Relaxed structures from a DFT study of Ge on Zr's site next to a vacancy of O in ZrO2 (P21/c); on the O site with 3 Zr at 2.05 to 2.16 Å

They can include metastable forms, forms that only their symmetry keeps from distorting, and reference structures, such as a clean host or a free molecule. Many lattices were held, and may come from another functional. Learned potentials proposed many of the starting structures, and made any amorphous part.

A supercell with the defect (1 Ge, 95 O and 47 Zr atoms, charge -2), relaxed in r2SCAN:
143
Lattice="-4.2917 -10.4497 -5.2508 4.2917 -10.4497 5.2508 -11.1685 5.2249 5.2802" pbc="T T T"
Zr -3.405 -10.237 -3.755
O -4.997 -9.122 -2.684
O -4.514 -11.775 -2.457
O -4.481 -6.589 -2.508
O -2.638 -14.791 -1.804
O -7.779 -9.54 -1.829
O -2.62 -9.542 -1.843
O -2.644 -4.361 -1.817
Zr -6.065 -10.666 -1.497
Zr -6.056 -5.456 -1.533
Zr -3.839 -13.276 -1.1
Zr -8.976 -8.058 -1.087
Zr -3.821 -8.067 -1.092
O -2.06 -17.495 -0.876
O -7.273 -12.158 -0.773
O -2.129 -12.158 -0.797
O -12.388 -6.951 -0.788
O -7.251 -6.949 -0.789
O -2.106 -6.948 -0.787
O -5.398 -14.411 -0.112
O -0.248 -14.379 -0.126
O -10.537 -9.182 -0.099
O -5.393 -9.182 -0.08
O -0.267 -9.165 -0.143
O -10.51 -3.956 -0.105
O -5.417 -3.968 -0.106
O -0.256 -3.965 -0.122
O -0.098 -19.474 0.072
O -10.056 -6.496 0.141
O -4.914 -6.5 0.118
O -4.931 -11.724 0.15
O -3.071 -13.946 0.814
O -8.197 -8.735 0.814
O -3.046 -8.74 0.812
O -13.221 -3.6 0.794
O -8.201 -3.5 0.829
O -3.053 -3.536 0.799
Zr -1.293 -18.107 1.098
Zr -6.509 -12.851 1.125
Zr -1.349 -12.856 1.099
Zr -11.651 -7.62 1.118
Zr -6.486 -7.619 1.117
Zr -1.328 -7.611 1.103
Zr -11.639 -2.398 1.12
Zr -6.493 -2.388 1.129
Zr -1.324 -2.358 1.079
Zr -4.247 -15.466 1.53
Zr 0.909 -15.448 1.515
Zr 0.858 -10.254 1.463
Zr -4.253 -10.233 1.547
Zr -9.403 -5.007 1.548
Zr -4.248 -5.004 1.525
Zr 0.913 -4.983 1.512
Zr -4.25 0.212 1.528
Zr -9.411 -10.23 1.556
O -2.531 -16.565 1.805
O -2.538 -11.336 1.831
O -7.686 -6.122 1.848
O -2.534 -6.128 1.834
O -7.695 -0.88 1.84
O -7.688 -11.341 1.859
O -12.819 -6.128 1.861
O -2.555 -0.904 1.857
O -0.686 -14.359 2.498
O -5.804 -14.324 2.523
O -10.973 -9.091 2.539
O -5.82 -9.102 2.538
O -0.621 -9.096 2.514
O -10.955 -3.883 2.535
O -5.819 -3.883 2.518
O -0.667 -3.872 2.508
O -5.826 1.346 2.515
O -0.232 -11.828 2.728
O -5.342 -6.572 2.738
O -0.193 -6.569 2.748
O -5.319 -17.021 2.759
O -5.35 -11.785 2.775
O -10.491 -11.724 2.792
O -10.482 -6.558 2.77
O -10.496 -1.345 2.78
O -5.363 -1.338 2.765
O -8.591 -14.78 3.441
O -3.48 -14.787 3.441
O -3.471 -9.555 3.442
O -8.618 -9.525 3.446
O -3.481 -4.332 3.428
O -8.659 0.91 3.448
O -8.637 -4.329 3.466
Zr -6.913 -15.894 3.743
Zr -1.754 -10.679 3.738
Ge 2.755 -10.52 3.653
Zr -12.087 -5.447 3.733
Zr -6.909 -5.441 3.748
Zr -1.76 -5.445 3.73
Zr -6.951 -0.205 3.748
Zr -12.07 -10.665 3.759
Zr -6.923 -10.667 3.767
Zr -12.073 -0.217 3.76
Zr 0.483 -8.087 4.13
Zr -9.843 -13.321 4.179
Zr -4.675 -13.28 4.164
Zr 0.46 -13.307 4.159
Zr -9.826 -8.046 4.183
Zr -4.684 -8.049 4.166
Zr -9.834 -2.827 4.181
Zr -4.684 -2.839 4.174
Zr -9.897 2.482 4.162
O -2.959 -12.169 4.464
O 2.105 -12.176 4.481
O -8.122 -12.149 4.484
O -8.134 -6.905 4.514
O -2.955 -6.949 4.45
O -8.118 -1.726 4.466
O -1.097 -9.183 5.132
O -6.265 -3.95 5.136
O -6.257 -9.162 5.17
O -5.773 -6.478 5.325
O -10.946 -11.66 5.394
O -5.766 -11.708 5.394
O -0.639 -11.728 5.385
O -10.962 -6.51 5.372
O -0.611 -6.507 5.368
O -10.928 -1.27 5.402
O -5.778 -1.265 5.397
O -10.827 3.835 5.543
O 1.266 -8.778 5.997
O -3.901 -3.516 6.046
O -9.071 -8.723 6.089
O -3.912 -8.722 6.063
O -9.096 -3.488 6.146
O -9.038 1.693 6.074
Zr -7.33 -7.577 6.417
Zr -2.198 -7.606 6.364
Zr -7.335 -2.382 6.402
Zr -5.125 -10.204 6.814
Zr -5.147 -5.017 6.83
O -8.559 -11.366 7.11
O -8.612 -6.117 7.146
O -3.333 -6.081 7.069
O -8.538 -0.869 7.098
O -6.543 -3.749 7.725
O -6.742 -9.135 7.79
O -6.022 -6.678 7.86
